Relaxed surfaces of Zn2GaSiGeAs5 (C2221)

Miller indices refer to the conventional cell with roughly a = 5.6 Å, b = 27.6 Å, c = 5.6 Å. A slab's termination, or an adsorbate's site, needn't be the most stable one. Unless it was free, the lattice is the bulk crystal's, which may come from another functional.

A (130) slab (30 As, 6 Ga, 6 Ge, 6 Si and 12 Zn atoms), relaxed in r2SCAN+rVV10:
60
Lattice="5.6275 0 0 0 16.2082 0 0 0 29.7214" pbc="T T F"
As 0.396 13.038 7.245
Zn 4.287 14.416 7.864
As 0.15 9.183 8.232
Zn 4.637 11.326 8.329
As 2.599 15.61 8.96
As 0.081 5.305 9.19
Ga 4.545 7.444 9.327
Si 1.352 13.594 9.322
As 2.758 11.729 9.836
As 5.553 1.498 9.983
Ge 1.357 9.781 10.242
Ge 4.467 3.572 10.282
As 2.754 7.873 10.838
Si 4.142 15.919 10.76
As 5.566 14.053 11.196
Ga 1.342 5.938 11.253
As 2.678 3.969 11.795
Zn 4.169 12.141 11.773
Zn 1.282 1.965 12.046
As 0.003 10.243 12.242
As 2.764 0.113 12.647
Zn 4.173 8.355 12.778
Zn 1.342 14.406 13.13
As 5.535 6.369 13.206
Ga 4.161 4.425 13.731
As 2.761 12.514 13.73
As 5.588 2.473 14.067
Si 1.348 10.659 14.143
Ge 4.141 0.595 14.599
As 2.717 8.799 14.676
As 5.531 14.853 15.045
Ge 1.327 6.849 15.122
Si 4.161 12.993 15.578
As 2.774 4.971 15.654
Ga 1.347 3.019 15.991
As 5.575 11.139 15.992
As 2.722 1.076 16.515
Zn 4.155 9.247 16.592
Zn 1.359 15.297 16.944
As 5.578 7.332 17.075
As 2.817 13.41 17.48
Zn 4.096 5.479 17.675
As 5.491 3.476 17.926
Zn 1.356 11.512 17.949
Ga 4.156 1.506 18.468
As 2.752 9.599 18.525
As 5.568 15.78 18.883
Si 1.328 7.733 18.961
Ge 1.653 3.873 19.44
Ge 4.17 13.872 19.479
As 2.739 5.947 19.738
As 5.572 11.923 19.885
Ga 1.731 0 20.394
Si 4.165 10.058 20.4
As 2.895 2.139 20.531
As 5.413 8.043 20.762
Zn 1.824 12.327 21.392
As 2.964 14.469 21.489
Zn 1.473 9.237 21.857
As 3.21 10.614 22.477

A (101) slab (60 As, 12 Ga, 12 Ge, 12 Si and 24 Zn atoms), relaxed in r2SCAN+rVV10:
120
Lattice="7.952 0 0 0 27.6898 0 0 0 23.9902" pbc="T T F"
As 4.978 11.212 6.645
As 0.938 16.602 6.614
As 4.975 22.231 6.625
As 1.068 27.683 6.589
As 5.025 5.621 6.721
As 0.982 5.536 6.82
As 5.072 16.62 6.948
As 0.93 22.265 6.913
As 4.843 0.082 6.982
As 1.083 11.33 6.958
Ge 6.93 4.425 7.442
Zn 3.054 4.412 7.459
Ge 3.11 10.097 7.453
Zn 6.956 10.1 7.47
Zn 2.917 15.496 7.47
Si 7.102 15.553 7.5
Ga 6.836 21.03 7.496
Ga 3.041 21.12 7.453
Si 2.837 26.643 7.521
Zn 7.016 26.651 7.458
Zn 1.08 1.129 8.824
Zn 0.941 17.736 8.848
Zn 4.972 23.38 8.829
As 7.01 2.559 8.936
Ga 5.003 6.8 8.894
Ga 1.018 6.856 8.895
Zn 4.938 12.338 8.868
Si 5.003 1.282 8.998
As 3.034 8.254 8.978
As 6.969 8.254 9.028
Si 0.994 12.435 9.03
As 6.966 13.752 8.96
Ge 4.922 17.901 9.015
As 2.89 19.241 8.967
Ge 0.961 23.506 9.008
As 2.994 24.863 9.002
As 3.039 2.597 9.054
As 6.955 19.236 9.115
As 6.908 24.88 9.083
As 2.953 13.762 9.153
As 1.047 5.447 10.917
As 5.01 5.421 10.949
As 4.898 22.075 10.936
Ge 3.012 4.021 11.033
Zn 7.023 4.029 10.952
Zn 3.016 9.68 11.001
As 1.009 11.066 10.975
As 5.034 11.055 10.975
Zn 6.923 15.119 11.023
As 1.025 16.448 10.973
As 4.92 16.498 11.029
Ga 2.929 20.618 11.027
As 0.996 22.108 11.02
Si 6.938 26.213 11.043
Zn 2.998 26.278 11.02
As 0.928 27.587 10.971
As 5.033 27.617 10.954
Ge 7.005 9.616 11.05
Si 2.993 15.119 11.089
Ga 6.933 20.713 11.079
Si 0.996 1.274 12.901
Ga 5.008 6.868 12.911
Si 5.003 12.368 12.947
Ge 4.936 23.461 12.94
Zn 5.018 1.274 12.967
As 2.964 2.603 13.017
As 7.021 2.653 12.961
Ga 1.059 6.774 12.963
As 2.993 8.263 12.97
Zn 0.991 12.433 12.971
As 3.061 13.742 13.019
As 6.907 13.772 13.036
Ge 0.977 17.866 12.958
Zn 4.918 17.874 13.039
As 6.931 19.266 13.041
Zn 0.973 23.525 12.989
As 2.98 24.911 13.015
As 6.907 24.9 13.015
As 7.043 8.23 13.054
As 2.941 19.292 13.073
As 1.036 27.606 14.837
As 4.986 5.391 14.875
As 5.033 11.035 14.907
As 0.95 16.442 14.936
Ge 7.019 4.056 14.975
As 1.098 5.396 15.023
Ge 3.028 9.661 14.982
As 0.995 11.018 14.988
Si 6.937 15.127 14.993
As 0.955 22.099 15.012
As 4.972 22.099 14.962
Si 2.995 26.28 14.96
As 4.974 27.597 15.03
Zn 3.048 3.892 15.142
As 4.93 16.404 15.054
Ga 6.938 20.645 15.096
Ga 2.97 20.701 15.095
Zn 7.003 26.183 15.122
Zn 6.969 9.535 15.162
Zn 2.909 14.974 15.166
Zn 1.072 1.651 16.52
Si 4.839 1.708 16.491
Ga 5.105 7.185 16.494
Ga 0.947 7.275 16.537
Si 1.152 12.798 16.469
Zn 4.925 12.806 16.532
Zn 0.935 18.257 16.531
Ge 5.011 18.27 16.548
Ge 0.879 23.942 16.537
Zn 4.985 23.945 16.52
As 6.869 2.775 17.042
As 7.098 13.927 17.008
As 2.906 25.175 17.032
As 3.059 8.42 17.077
As 3.007 19.381 17.171
As 6.916 19.466 17.269
As 6.963 25.057 17.345
As 3.051 2.757 17.377
As 6.965 8.386 17.365
As 2.921 13.838 17.401

A (150) slab (30 As, 6 Ga, 6 Ge, 6 Si and 12 Zn atoms), relaxed in r2SCAN+rVV10:
60
Lattice="5.6275 0 0 0 19.7224 0 0 0 23.9094" pbc="T T F"
As 0.023 1.144 6.664
As 5.547 4.864 6.728
As 0.045 8.789 6.821
As 0.11 12.815 6.844
As 0.27 16.83 6.826
Zn 4.57 14.899 7.43
Si 4.536 2.889 7.495
Ge 4.475 6.841 7.51
Ga 4.509 10.862 7.469
Zn 4.621 18.767 7.456
Zn 1.236 0.88 8.855
Zn 1.31 4.853 8.858
Ge 1.307 12.886 8.941
Si 1.276 16.756 8.899
As 2.723 2.872 8.969
As 2.667 6.867 9.043
Ga 1.324 8.911 8.967
As 2.718 10.889 9.043
As 2.717 14.857 9.001
As 2.725 18.659 9.01
As 5.511 0.866 10.902
As 5.552 4.824 10.899
As 5.566 16.782 10.898
Ge 4.114 2.853 11
Ga 4.148 6.817 11.031
As 5.499 8.837 10.95
Zn 4.143 10.883 11.047
As 5.59 12.84 10.994
Zn 4.116 14.803 11.001
Si 4.11 18.658 10.957
Zn 1.329 0.836 12.863
Ga 1.335 4.903 12.879
Ge 1.3 8.867 12.91
Zn 1.302 16.639 12.909
As 2.776 18.602 12.916
As 2.686 2.883 12.959
As 2.738 6.896 13.01
As 2.697 10.854 13.007
Si 1.296 12.784 12.952
As 2.752 14.66 13.011
As 5.532 0.831 14.866
Ga 4.138 2.809 14.942
As 5.48 4.853 14.866
As 5.537 8.847 14.94
As 5.539 12.783 14.899
As 5.53 16.585 14.909
Si 4.09 14.686 15.01
Ge 4.121 18.556 14.968
Zn 4.124 6.866 15.051
Zn 4.05 10.839 15.054
Ga 1.695 0.858 16.441
Ge 1.661 4.878 16.4
Si 1.722 8.83 16.414
Zn 1.807 12.675 16.454
Zn 1.756 16.543 16.48
As 2.859 2.93 17.088
As 3.084 14.612 17.083
As 2.924 18.627 17.066
As 2.733 6.856 17.181
As 2.836 10.576 17.245

A (111) slab (30 As, 6 Ga, 6 Ge, 6 Si and 12 Zn atoms), relaxed in r2SCAN+rVV10 with the first 20 atoms held:
60
Lattice="7.952 0 0 1.9848 13.9869 0 0 0 25.1703" pbc="T T F"
Ga 4.972 6.655 10.906
Ga 0.996 6.767 10.922
As 3.026 8.112 11.121
As 6.917 8.114 11.109
Zn 4.972 12.246 11.708
Si 8.948 12.209 11.703
As 7.015 13.571 11.843
As 2.929 13.555 11.952
Zn 6.963 3.622 12.479
Ge 2.987 3.655 12.483
As 0.992 5.032 12.638
As 4.981 5.02 12.722
Zn 2.987 9.234 13.284
Ge 6.963 9.202 13.28
As 4.991 10.607 13.511
As 8.935 10.615 13.453
Si 1.002 0.648 14.06
Zn 4.978 0.611 14.055
As 2.961 1.965 14.233
As 6.995 1.961 14.265
As 6.993 8.913 6.827
As 2.95 8.898 7.079
Ga 8.865 7.594 7.482
Ga 5.052 7.691 7.469
As 1.074 0.341 7.611
As 4.852 0.34 7.94
Ge 6.935 4.063 8.261
Si 4.833 13.135 8.324
Zn 9.004 13.156 8.251
As 0.921 5.537 8.749
As 5.046 5.599 8.671
Zn 3.016 4.411 8.941
Zn 6.977 9.687 9.19
Ge 2.976 9.802 9.34
As 5.001 11.15 9.52
As 8.918 11.153 9.588
Zn 0.985 1.097 10.019
Si 5.03 1.226 10.118
As 6.974 2.57 10.242
As 3.015 2.475 10.349
Ga 1.002 5.993 14.938
Ga 4.994 6.09 14.954
As 2.961 7.485 15.009
As 7.005 7.502 15.023
Si 4.988 11.648 15.65
Zn 9 11.545 15.747
As 3.038 12.991 15.752
As 6.965 12.938 15.869
Ge 6.986 3.19 16.429
Zn 3.036 3.102 16.474
As 5.017 4.574 16.805
Ge 2.882 9.07 16.796
Zn 6.97 9.1 16.824
As 1.018 4.544 16.868
Si 4.864 0.57 17.545
As 4.893 10.222 17.516
Zn 1.102 0.561 17.602
As 8.973 10.079 17.753
As 6.878 1.528 18.241
As 3.098 1.572 18.507
